Relaxed structures: P4/mmm TaRu(101) on P-4m2 CdZnTe2(112) [zincblende (110)]

4 cells of TaRu(101) on 1 of CdZnTe2(112), with [010] along [1-10]; the film is strained by +3.0% and −1.6% in the plane and −0.8% along its normal. The learned potential PET-MAD placed the film on the substrate, for up to three pairs of terminations. DFT then relaxed up to 6 Å on each side of the interface, with the rest of the substrate held and the rest of the film rigid, and the same atoms of each slab alone.

The slab of P-4m2 CdZnTe2(112) [zincblende (110)] alone (10 Cd, 20 Te and 10 Zn atoms), relaxed in r2SCAN+rVV10:
40
Lattice="6.2657 0 0 0 8.9427 0 0 0 34.56" pbc="T T F"
Te 1.535 8.486 6.944
Te 1.324 4.248 7.108
Cd 2.679 1.925 7.758
Zn 2.688 6.335 7.796
Zn 0.023 4.149 9.389
Te 4.729 6.304 9.389
Cd 0.087 8.62 9.35
Te 4.747 1.997 9.586
Te 1.564 4.096 11.573
Zn 3.133 1.951 11.687
Cd 3.133 6.423 11.687
Te 1.566 8.753 11.78
Te 4.699 1.897 13.83
Cd 0 4.228 13.922
Zn 0 8.699 13.922
Te 4.699 6.558 14.015
Te 1.566 8.645 16.065
Cd 3.133 2.033 16.158
Zn 3.133 6.504 16.158
Te 1.566 4.362 16.25
Te 4.699 6.45 18.3
Zn 0 4.309 18.393
Cd 0 8.78 18.393
Te 4.699 2.167 18.486
Te 1.566 4.255 20.535
Zn 3.133 2.114 20.628
Cd 3.133 6.585 20.628
Te 1.566 8.915 20.721
Te 4.653 2.05 22.806
Cd 6.23 4.368 22.817
Zn 6.243 8.866 22.829
Te 4.683 6.713 22.974
Te 1.579 8.808 24.953
Te 1.556 4.505 25.135
Cd 3.161 2.187 25.237
Zn 3.12 6.656 25.155
Zn 5.783 4.472 26.736
Cd 5.766 8.885 26.765
Te 4.42 6.56 27.435
Te 4.644 2.325 27.616

The strained slab of P4/mmm TaRu(101) alone (24 Ru and 24 Ta atoms), relaxed in r2SCAN+rVV10:
48
Lattice="6.2657 0 0 0 8.9427 0 0 0 25.6" pbc="T T F"
Ta 2.743 0.981 7.098
Ta 5.876 0.981 7.098
Ta 2.743 5.452 7.098
Ta 5.876 5.452 7.098
Ru 1.177 3.22 7.336
Ru 4.31 3.22 7.336
Ru 1.177 7.691 7.336
Ru 4.31 7.691 7.336
Ru 1.177 0.968 9.351
Ru 4.31 0.968 9.351
Ta 2.744 3.206 9.368
Ta 5.876 3.206 9.368
Ru 1.177 5.439 9.351
Ru 4.31 5.439 9.351
Ta 2.744 7.677 9.368
Ta 5.876 7.677 9.368
Ru 1.177 3.247 11.502
Ru 4.31 3.247 11.502
Ru 1.177 7.718 11.502
Ru 4.31 7.718 11.502
Ta 2.743 1.033 11.709
Ta 5.876 1.033 11.709
Ta 2.743 5.505 11.709
Ta 5.876 5.505 11.709
Ru 1.177 1.544 13.907
Ru 4.31 1.544 13.907
Ta 2.744 3.779 13.907
Ta 5.877 3.779 13.907
Ru 1.177 6.015 13.907
Ru 4.31 6.015 13.907
Ta 2.744 8.251 13.907
Ta 5.877 8.251 13.907
Ru 1.173 3.827 16.147
Ru 4.306 3.827 16.147
Ru 1.173 8.298 16.147
Ru 4.306 8.298 16.147
Ta 2.743 1.588 16.172
Ta 5.875 1.588 16.172
Ta 2.743 6.059 16.172
Ta 5.875 6.059 16.172
Ru 1.181 1.597 18.203
Ru 4.314 1.597 18.203
Ru 1.181 6.069 18.203
Ru 4.314 6.069 18.203
Ta 2.747 3.824 18.408
Ta 5.88 3.824 18.408
Ta 2.747 8.295 18.408
Ta 5.88 8.295 18.408
